Relaxed structures: Pnma SrHfO3(010) on Fd-3m Ge(110)

2 cells of SrHfO3(010) on 3 of Ge(110), with [001] along [001]; the film is strained by +3.9% and −1.8% in the plane and −0.3% along its normal. The learned potential PET-MAD placed the film on the substrate, for up to three pairs of terminations. DFT then relaxed up to 6 Å on each side of the interface, with the rest of the substrate held and the rest of the film rigid, and the same atoms of each slab alone.

The interface (66 Ge, 6 H, 20 Hf, 60 O and 20 Sr atoms), relaxed in r2SCAN+rVV10:
172
Lattice="0 5.658 0 -12.0024 0 0 0 0 56" pbc="T T F"
H -11.991 1.942 7.018
H -7.991 1.942 7.018
H -3.99 1.942 7.018
H -10.001 5.136 7.014
H -6 5.136 7.014
H -1.999 5.136 7.014
Ge -11.999 2.852 8.26
Ge -7.998 2.852 8.26
Ge -3.997 2.852 8.26
Ge -9.998 4.229 8.259
Ge -5.997 4.229 8.259
Ge -1.997 4.229 8.259
Ge -9.998 0.001 10.231
Ge -5.998 0.001 10.231
Ge -1.997 0.001 10.231
Ge -11.998 1.418 10.231
Ge -7.998 1.418 10.231
Ge -3.997 1.418 10.231
Ge -12.001 2.829 12.233
Ge -8 2.829 12.233
Ge -3.999 2.829 12.233
Ge -9.999 4.246 12.233
Ge -5.999 4.246 12.233
Ge -1.998 4.246 12.233
Ge -10.002 0 14.234
Ge -6.001 0 14.234
Ge -2 0 14.234
Ge -8.002 1.415 14.234
Ge -4.001 1.415 14.234
Ge 0 1.415 14.234
Ge -8.002 2.829 16.234
Ge -4.001 2.829 16.234
Ge 0 2.829 16.234
Ge -10.002 4.244 16.234
Ge -6.001 4.244 16.234
Ge -2 4.244 16.234
Ge -10.002 0 18.235
Ge -6.001 0 18.235
Ge -2 0 18.235
Ge -8.002 1.415 18.235
Ge -4.001 1.415 18.235
Ge 0 1.415 18.235
Ge -8.002 2.829 20.235
Ge -4.001 2.829 20.235
Ge 0 2.829 20.235
Ge -10.002 4.244 20.235
Ge -6.001 4.244 20.235
Ge -2 4.244 20.235
Ge -10.002 0 22.235
Ge -6.001 0 22.235
Ge -2 0 22.235
Ge -8.002 1.415 22.235
Ge -4.001 1.415 22.235
Ge 0 1.415 22.235
Ge -0.001 2.816 24.221
Ge -10.018 4.238 24.229
Ge -6.003 4.208 24.199
Ge -1.985 4.239 24.23
Ge -8.015 2.805 24.285
Ge -3.989 2.808 24.284
Ge -10.026 5.626 26.236
Ge -6.005 5.626 26.164
Ge -1.981 5.621 26.242
Ge -8.002 1.362 26.307
Ge -4.004 1.356 26.297
Ge -0.002 1.452 26.289
Ge 0 3.354 27.853
Ge -5.997 4.315 28.143
Ge -7.967 2.835 28.282
Ge -4.035 2.819 28.273
Ge -9.852 4.48 28.428
Ge -2.153 4.468 28.433
O -4.351 2.03 29.986
O -7.667 2.054 29.995
Hf -5.955 3.497 30.74
Hf -9.063 0.518 30.772
Hf -2.86 0.535 30.777
O -10.504 1.935 30.785
O -1.508 2.004 30.751
Hf -11.96 3.358 30.87
O -7.446 4.816 31.139
O -4.458 4.753 31.158
O -10.464 4.776 31.323
O -1.418 4.862 31.308
O -8.831 0.923 32.746
O -3.225 0.95 32.736
O -6.07 2.883 32.672
Sr -8.916 3.406 32.733
Sr -2.837 3.407 32.746
Sr -5.904 0.432 32.813
Sr -11.892 0.532 32.759
O -0.058 2.999 32.821
O -10.335 4.619 34.52
O -4.344 4.574 34.502
O -7.336 4.892 34.515
O -1.351 4.954 34.51
Hf -9.001 0.52 34.786
Hf -3.029 0.521 34.782
Hf -6.017 3.328 34.791
Hf -0.018 3.376 34.806
O -4.692 1.744 35.11
O -10.653 1.78 35.061
O -7.649 2.087 35.112
O -1.687 2.112 35.062
O -8.877 0.132 36.812
O -2.876 0.132 36.812
Sr -6.213 0.57 36.812
Sr -0.212 0.57 36.812
Sr -9.212 3.307 36.812
Sr -3.21 3.307 36.812
O -11.913 3.737 36.812
O -5.912 3.737 36.812
O -10.699 1.745 38.545
O -4.698 1.745 38.545
O -7.701 2.135 38.562
O -1.7 2.135 38.562
Hf -9.01 0.525 38.843
Hf -3.008 0.525 38.843
Hf -6.008 3.355 38.843
Hf -0.006 3.355 38.843
O -10.316 4.574 39.122
O -4.315 4.574 39.122
O -7.319 4.963 39.14
O -1.318 4.963 39.14
Sr -11.804 0.481 40.874
Sr -5.803 0.481 40.874
O -9.142 0.918 40.873
O -3.141 0.918 40.873
O -6.102 2.973 40.873
O -0.1 2.973 40.873
Sr -8.806 3.402 40.873
Sr -2.804 3.402 40.873
O -10.315 4.573 42.623
O -4.313 4.573 42.623
O -7.319 4.963 42.606
O -1.317 4.963 42.606
Hf -9.009 0.524 42.903
Hf -3.007 0.524 42.903
Hf -6.008 3.354 42.903
Hf -0.007 3.354 42.903
O -10.698 1.746 43.201
O -4.697 1.746 43.201
O -7.701 2.135 43.184
O -1.7 2.135 43.184
O -8.878 0.142 44.925
O -2.877 0.142 44.925
Sr -6.233 0.57 44.913
Sr -0.232 0.57 44.913
Sr -9.233 3.313 44.908
Sr -3.232 3.313 44.908
O -11.889 3.741 44.926
O -5.887 3.741 44.926
O -10.756 1.689 46.693
O -4.755 1.689 46.693
O -7.755 2.193 46.695
O -1.754 2.193 46.695
Hf -8.977 0.516 46.999
Hf -2.975 0.516 46.999
Hf -11.976 3.367 46.999
Hf -5.975 3.367 46.999
O -10.25 4.513 47.245
O -4.249 4.513 47.245
O -7.252 5.026 47.254
O -1.25 5.026 47.254
Sr -11.687 0.605 48.833
Sr -5.686 0.605 48.833
Sr -8.687 3.279 48.828
Sr -2.686 3.279 48.828
O -9.2 0.902 48.977
O -3.199 0.902 48.977
O -6.199 2.983 48.978
O -0.198 2.983 48.978

The strained slab of Pnma SrHfO3(010) alone (20 Hf, 60 O and 20 Sr atoms), relaxed in r2SCAN+rVV10:
100
Lattice="0 5.658 0 -12.0024 0 0 0 0 32" pbc="T T F"
O -10.535 1.849 6.787
O -4.534 1.849 6.787
O -7.533 1.938 6.805
O -1.532 1.938 6.805
Hf -8.982 0.539 7.048
Hf -2.981 0.539 7.047
Hf -11.98 3.25 7.047
Hf -5.978 3.25 7.047
O -10.458 4.688 7.23
O -4.457 4.688 7.23
O -7.458 4.758 7.231
O -1.457 4.759 7.232
Sr -11.907 0.416 8.846
Sr -5.906 0.417 8.845
Sr -8.906 3.374 8.851
Sr -2.905 3.374 8.851
O -9.054 0.841 8.975
O -3.052 0.841 8.974
O -6.031 2.948 8.974
O -0.03 2.948 8.974
O -10.317 4.54 10.72
O -4.316 4.54 10.72
O -7.318 4.907 10.701
O -1.317 4.907 10.701
Hf -9.019 0.473 11.021
Hf -3.018 0.473 11.021
Hf -6.019 3.319 11.019
Hf -0.018 3.319 11.019
O -10.67 1.722 11.312
O -4.669 1.722 11.312
O -7.671 2.071 11.299
O -1.67 2.07 11.299
O -8.872 0.092 13.03
O -2.87 0.092 13.03
Sr -6.208 0.53 13.03
Sr -0.207 0.53 13.03
Sr -9.206 3.266 13.029
Sr -3.205 3.266 13.029
O -11.908 3.696 13.03
O -5.907 3.696 13.03
O -10.694 1.704 14.763
O -4.692 1.704 14.763
O -7.696 2.095 14.78
O -1.695 2.095 14.78
Hf -9.004 0.485 15.06
Hf -3.003 0.485 15.06
Hf -6.002 3.314 15.06
Hf -0.001 3.314 15.06
O -10.311 4.533 15.339
O -4.309 4.533 15.339
O -7.314 4.922 15.357
O -1.313 4.922 15.357
Sr -11.798 0.44 17.091
Sr -5.797 0.44 17.091
O -9.136 0.878 17.09
O -3.135 0.878 17.09
O -6.096 2.932 17.09
O -0.095 2.932 17.09
Sr -8.8 3.362 17.09
Sr -2.799 3.362 17.09
O -10.309 4.532 18.841
O -4.308 4.532 18.841
O -7.313 4.922 18.824
O -1.312 4.922 18.824
Hf -9.003 0.484 19.121
Hf -3.002 0.484 19.121
Hf -6.003 3.314 19.121
Hf -0.002 3.314 19.121
O -10.693 1.705 19.418
O -4.691 1.705 19.418
O -7.696 2.095 19.401
O -1.695 2.095 19.401
O -8.873 0.102 21.143
O -2.871 0.102 21.143
Sr -6.228 0.529 21.13
Sr -0.226 0.529 21.13
Sr -9.228 3.273 21.125
Sr -3.227 3.273 21.125
O -11.883 3.701 21.143
O -5.882 3.701 21.143
O -10.751 1.649 22.91
O -4.75 1.649 22.91
O -7.75 2.153 22.913
O -1.749 2.153 22.913
Hf -8.971 0.475 23.216
Hf -2.97 0.475 23.216
Hf -11.971 3.327 23.216
Hf -5.97 3.327 23.216
O -10.245 4.473 23.463
O -4.244 4.473 23.463
O -7.246 4.986 23.471
O -1.245 4.986 23.471
Sr -8.681 3.239 25.046
Sr -2.68 3.239 25.046
Sr -11.682 0.565 25.05
Sr -5.681 0.565 25.05
O -9.195 0.861 25.194
O -3.194 0.861 25.194
O -6.194 2.942 25.196
O -0.192 2.942 25.196

The interface (66 Ge, 6 H, 20 Hf, 60 O and 20 Sr atoms), relaxed in r2SCAN+rVV10:
172
Lattice="0 5.658 0 -12.0024 0 0 0 0 56" pbc="T T F"
H -11.991 1.942 6.772
H -7.991 1.942 6.772
H -3.99 1.942 6.772
H -10.001 5.136 6.768
H -6 5.136 6.768
H -1.999 5.136 6.768
Ge -11.999 2.852 8.014
Ge -7.998 2.852 8.014
Ge -3.997 2.852 8.014
Ge -9.998 4.229 8.014
Ge -5.997 4.229 8.014
Ge -1.997 4.229 8.014
Ge -9.998 0.001 9.986
Ge -5.998 0.001 9.986
Ge -1.997 0.001 9.986
Ge -11.998 1.418 9.985
Ge -7.998 1.418 9.985
Ge -3.997 1.418 9.985
Ge -12.001 2.829 11.988
Ge -8 2.829 11.988
Ge -3.999 2.829 11.988
Ge -9.999 4.246 11.987
Ge -5.999 4.246 11.987
Ge -1.998 4.246 11.987
Ge -10.002 0 13.988
Ge -6.001 0 13.988
Ge -2 0 13.988
Ge -8.002 1.415 13.988
Ge -4.001 1.415 13.988
Ge 0 1.415 13.988
Ge -8.002 2.829 15.989
Ge -4.001 2.829 15.989
Ge 0 2.829 15.989
Ge -10.002 4.244 15.989
Ge -6.001 4.244 15.989
Ge -2 4.244 15.989
Ge -10.002 0 17.989
Ge -6.001 0 17.989
Ge -2 0 17.989
Ge -8.002 1.415 17.989
Ge -4.001 1.415 17.989
Ge 0 1.415 17.989
Ge -8.002 2.829 19.99
Ge -4.001 2.829 19.99
Ge 0 2.829 19.99
Ge -10.002 4.244 19.99
Ge -6.001 4.244 19.99
Ge -2 4.244 19.99
Ge -10.002 0 21.99
Ge -6.001 0 21.99
Ge -2 0 21.99
Ge -8.002 1.415 21.99
Ge -4.001 1.415 21.99
Ge 0 1.415 21.99
Ge -8.024 2.904 23.948
Ge -2.016 4.154 23.945
Ge -11.976 2.84 23.965
Ge -5.996 4.238 23.975
Ge -4.023 2.701 24.077
Ge -10.011 4.389 24.1
Ge -0.189 1.556 26.045
Ge -1.894 5.403 26.022
Ge -4.011 1.087 26.101
Ge -7.891 1.695 26.052
Ge -6.213 5.518 26.053
Ge -9.991 0.313 26.155
Ge -1.224 3.385 27.533
Ge -7.24 3.705 27.56
Ge -3.457 2.369 28.077
Ge -9.428 4.862 28.252
Ge -11.081 3.064 28.855
Ge -5.143 3.976 29.004
O -11.318 3.321 30.747
O -5.374 3.265 30.772
Sr -10.805 0.698 30.905
Sr -4.834 0.87 30.895
O -8.37 1.246 30.907
O -2.342 1.187 30.874
Sr -7.948 3.589 30.898
Sr -1.916 3.579 30.885
O -3.45 4.79 32.538
O -6.423 5.284 32.544
O -9.448 4.79 32.566
O -0.435 5.25 32.554
Hf -8.139 0.798 32.809
Hf -2.146 0.783 32.798
Hf -11.161 3.61 32.864
Hf -5.167 3.65 32.867
O -9.928 1.976 33.149
O -3.914 1.996 33.126
O -0.887 2.441 33.106
O -6.883 2.455 33.141
O -8.053 0.409 34.891
O -2.058 0.411 34.883
Sr -11.412 0.842 34.891
Sr -5.409 0.861 34.888
Sr -8.404 3.58 34.892
Sr -2.397 3.574 34.88
O -11.079 4.012 34.865
O -5.065 4.029 34.869
O -9.873 2.018 36.607
O -3.871 2.018 36.607
O -6.875 2.409 36.623
O -0.874 2.409 36.623
Hf -8.183 0.799 36.904
Hf -2.182 0.799 36.904
Hf -11.182 3.628 36.904
Hf -5.181 3.628 36.904
O -9.489 4.847 37.183
O -3.488 4.847 37.183
O -6.493 5.237 37.201
O -0.492 5.237 37.201
Sr -10.977 0.754 38.935
Sr -4.976 0.754 38.935
O -8.315 1.192 38.934
O -2.314 1.192 38.934
O -11.276 3.246 38.934
O -5.275 3.246 38.934
Sr -7.979 3.676 38.934
Sr -1.978 3.676 38.934
O -9.488 4.846 40.684
O -3.487 4.846 40.684
O -6.492 5.236 40.668
O -0.491 5.236 40.668
Hf -8.182 0.798 40.965
Hf -2.181 0.798 40.965
Hf -11.183 3.628 40.965
Hf -5.182 3.628 40.965
O -6.875 2.409 41.245
O -0.874 2.409 41.245
O -9.872 2.019 41.262
O -3.87 2.019 41.262
O -8.051 0.406 42.995
O -2.049 0.406 42.995
Sr -11.388 0.844 42.995
Sr -5.387 0.844 42.995
Sr -8.385 3.58 42.995
Sr -2.384 3.58 42.995
O -11.087 4.011 42.995
O -5.086 4.011 42.995
O -9.873 2.018 44.728
O -3.871 2.018 44.728
O -6.875 2.409 44.745
O -0.874 2.409 44.745
Hf -8.204 0.786 45.008
Hf -2.203 0.786 45.008
Hf -11.206 3.638 45.008
Hf -5.204 3.638 45.008
O -9.481 4.836 45.301
O -3.48 4.836 45.301
O -6.482 5.245 45.317
O -0.481 5.245 45.317
O -11.23 3.272 47.049
O -5.229 3.272 47.049
O -8.246 1.145 47.05
O -2.245 1.145 47.05
Sr -11.08 0.741 47.187
Sr -5.079 0.741 47.187
Sr -8.079 3.683 47.18
Sr -2.077 3.683 47.18
O -9.633 4.989 48.805
O -3.632 4.989 48.805
O -6.633 5.083 48.803
O -0.632 5.083 48.803
Hf -8.163 0.853 48.981
Hf -2.162 0.853 48.981
Hf -11.161 3.566 48.98
Hf -5.16 3.566 48.98
O -9.735 2.146 49.22
O -3.734 2.146 49.22
O -6.733 2.267 49.21
O -0.732 2.267 49.21

The strained slab of Pnma SrHfO3(010) alone (20 Hf, 60 O and 20 Sr atoms), relaxed in r2SCAN+rVV10:
100
Lattice="0 5.658 0 -12.0024 0 0 0 0 32" pbc="T T F"
O -8.382 1.142 6.807
O -2.382 1.142 6.807
O -11.382 3.237 6.806
O -5.379 3.238 6.807
Sr -10.872 0.853 6.961
Sr -4.873 0.853 6.962
Sr -7.871 3.528 6.963
Sr -1.872 3.528 6.962
O -9.432 4.758 8.543
O -3.431 4.759 8.543
O -6.432 5.279 8.539
O -0.43 5.28 8.538
Hf -8.16 0.764 8.789
Hf -2.159 0.765 8.789
Hf -11.162 3.616 8.788
Hf -5.159 3.616 8.789
O -9.945 1.938 9.088
O -3.943 1.937 9.089
O -6.944 2.443 9.088
O -0.944 2.444 9.088
O -8.075 0.393 10.852
O -2.073 0.393 10.853
Sr -11.425 0.822 10.877
Sr -5.425 0.822 10.877
Sr -8.425 3.558 10.879
Sr -2.422 3.559 10.88
O -11.088 3.987 10.852
O -5.086 3.988 10.852
O -9.889 1.994 12.583
O -3.888 1.994 12.583
O -6.891 2.384 12.599
O -0.89 2.384 12.599
Hf -8.2 0.774 12.88
Hf -2.199 0.774 12.88
Hf -11.199 3.604 12.88
Hf -5.198 3.604 12.88
O -9.506 4.823 13.159
O -3.505 4.823 13.159
O -6.509 5.212 13.177
O -0.508 5.212 13.177
Sr -10.994 0.73 14.911
Sr -4.993 0.73 14.911
O -8.332 1.167 14.91
O -2.33 1.167 14.91
O -11.293 3.222 14.91
O -5.292 3.222 14.91
Sr -7.995 3.651 14.91
Sr -1.994 3.651 14.91
O -6.509 5.212 16.644
O -0.507 5.212 16.644
O -9.504 4.822 16.66
O -3.503 4.822 16.66
Hf -8.198 0.774 16.941
Hf -2.197 0.774 16.941
Hf -11.199 3.604 16.94
Hf -5.198 3.604 16.94
O -9.888 1.995 17.238
O -3.887 1.995 17.238
O -6.891 2.385 17.221
O -0.89 2.385 17.221
O -8.067 0.381 18.971
O -2.066 0.381 18.971
Sr -11.405 0.819 18.971
Sr -5.403 0.819 18.971
Sr -8.402 3.556 18.97
Sr -2.4 3.556 18.97
O -11.103 3.986 18.971
O -5.102 3.986 18.971
O -9.889 1.994 20.704
O -3.888 1.994 20.704
O -6.891 2.384 20.721
O -0.89 2.384 20.721
Hf -8.221 0.761 20.984
Hf -2.219 0.761 20.984
Hf -11.222 3.613 20.984
Hf -5.221 3.613 20.984
O -9.498 4.811 21.277
O -3.496 4.811 21.277
O -6.498 5.221 21.293
O -0.497 5.221 21.293
O -8.263 1.12 23.026
O -2.262 1.12 23.026
O -11.247 3.248 23.025
O -5.246 3.248 23.025
Sr -11.097 0.716 23.163
Sr -5.096 0.716 23.163
Sr -8.095 3.659 23.155
Sr -2.094 3.659 23.155
O -9.649 4.965 24.781
O -3.648 4.965 24.781
O -6.65 5.059 24.779
O -0.649 5.059 24.779
Hf -8.179 0.828 24.957
Hf -2.178 0.828 24.957
Hf -11.178 3.541 24.956
Hf -5.176 3.541 24.956
O -9.752 2.122 25.195
O -3.751 2.122 25.195
O -6.75 2.243 25.185
O -0.748 2.243 25.185
